Relaxed structures: Pa-3 RuS2(100) on P-4m2 AlGaAs2(001) [zincblende (100)]

1 cell of RuS2(100) on 2 of AlGaAs2(001), with [001] along [110]; the film is strained by +0.6% and +0.6% in the plane and −0.1% along its normal. The learned potential PET-MAD placed the film on the substrate, for up to three pairs of terminations. DFT then relaxed up to 6 Å on each side of the interface, with the rest of the substrate held and the rest of the film rigid, and the same atoms of each slab alone.

The interface (8 Al, 16 As, 8 Ga, 16 Ru and 32 S atoms), relaxed in r2SCAN+rVV10:
80
Lattice="3.9959 3.9959 0 -3.9959 3.9959 0 0 0 56" pbc="T T F"
Ga 0 0 6.6
As -0.003 2.283 6.648
As 0 5.709 6.651
Al -1.999 5.991 8.143
Al 1.997 5.99 8.145
As -2.003 3.994 9.581
As 2.004 3.992 9.581
Ga 0 0 10.994
Ga 0 3.996 10.994
As 0 1.998 12.415
As 0 5.994 12.415
Al -1.998 1.998 13.83
Al 1.998 1.998 13.83
As -1.998 3.996 15.245
As 1.998 3.996 15.245
Ga 0 0 16.666
Ga 0 3.996 16.666
As 0 1.998 18.087
As 0 5.994 18.087
Al -1.998 1.998 19.502
Al 1.998 1.998 19.502
As -1.998 3.996 20.917
As 1.998 3.996 20.917
Ga 0.001 4.015 22.329
Ga -0.002 7.971 22.335
As 0.006 2 23.715
As -0.048 5.987 23.783
Al -1.977 2.016 25.117
Al 1.921 2.002 25.239
As 2.415 4.047 26.541
As -2.037 3.932 26.621
Ga 0.168 4.394 27.193
S 0.479 1.717 28.57
S -0.341 6.548 28.601
Ru 1.621 3.647 29.164
Ru -2.462 3.713 29.195
S -1.287 1.725 29.767
S -0.391 4.786 29.864
S 1.593 2.814 31.357
S -3.285 3.713 31.358
Ru -0.398 1.718 31.989
Ru -0.388 5.707 32.008
S -1.492 3.71 32.628
S 1.607 4.621 32.62
S 0.5 1.72 34.169
S -0.394 6.614 34.172
Ru -2.396 3.72 34.796
Ru 1.602 3.719 34.797
S -1.292 1.724 35.422
S -0.398 4.822 35.423
S 1.601 2.823 36.977
S -3.29 3.72 36.977
Ru -0.395 1.719 37.603
Ru -0.393 5.717 37.604
S -1.495 3.717 38.229
S 1.603 4.614 38.23
S 0.5 1.72 39.783
S -0.394 6.614 39.785
Ru -2.396 3.72 40.41
Ru 1.602 3.719 40.411
S -1.292 1.724 41.036
S -0.398 4.822 41.037
S 1.601 2.823 42.591
S -3.29 3.72 42.591
Ru -0.395 1.719 43.217
Ru -0.393 5.717 43.218
S -1.495 3.717 43.843
S 1.603 4.614 43.844
S 0.512 1.714 45.389
S -0.398 6.622 45.389
Ru -2.383 3.706 46.024
Ru 1.595 3.724 46.025
S -1.302 1.7 46.657
S -0.412 4.805 46.655
S 1.554 2.767 48.231
S -3.341 3.665 48.23
Ru -0.495 1.67 48.716
Ru -0.44 5.61 48.716
S -1.524 3.671 49.405
S 1.559 4.582 49.409

The strained slab of Pa-3 RuS2(100) alone (16 Ru and 32 S atoms), relaxed in r2SCAN+rVV10:
48
Lattice="3.9959 3.9959 0 -3.9959 3.9959 0 0 0 34.56" pbc="T T F"
S 0.482 1.682 6.88
S -0.429 6.591 6.88
Ru 1.554 3.603 7.57
Ru -2.505 3.667 7.57
S -1.344 1.665 8.066
S -0.447 4.765 8.067
S 1.591 2.797 9.631
S -3.309 3.702 9.631
Ru -0.408 1.708 10.267
Ru -0.401 5.699 10.268
S -1.498 3.703 10.903
S 1.592 4.608 10.904
S 0.497 1.711 12.442
S -0.397 6.606 12.444
Ru -2.398 3.712 13.069
Ru 1.599 3.71 13.07
S -1.295 1.715 13.695
S -0.401 4.813 13.696
S -3.292 3.712 15.25
S 1.598 2.814 15.25
Ru -0.398 1.71 15.876
Ru -0.396 5.709 15.877
S -1.498 3.708 16.502
S 1.6 4.605 16.503
S 0.497 1.711 18.056
S -0.397 6.606 18.058
Ru -2.398 3.712 18.683
Ru 1.599 3.71 18.684
S -1.295 1.715 19.309
S -0.401 4.813 19.31
S 1.598 2.814 20.864
S -3.292 3.712 20.864
Ru -0.398 1.71 21.49
Ru -0.396 5.709 21.491
S -1.498 3.708 22.116
S 1.6 4.605 22.117
S 0.509 1.705 23.662
S -0.401 6.613 23.662
Ru -2.386 3.697 24.297
Ru 1.592 3.716 24.298
S -1.305 1.692 24.93
S -0.415 4.796 24.928
S 1.551 2.758 26.504
S -3.343 3.656 26.503
Ru -0.498 1.661 26.989
Ru -0.442 5.601 26.989
S -1.527 3.663 27.678
S 1.556 4.573 27.682
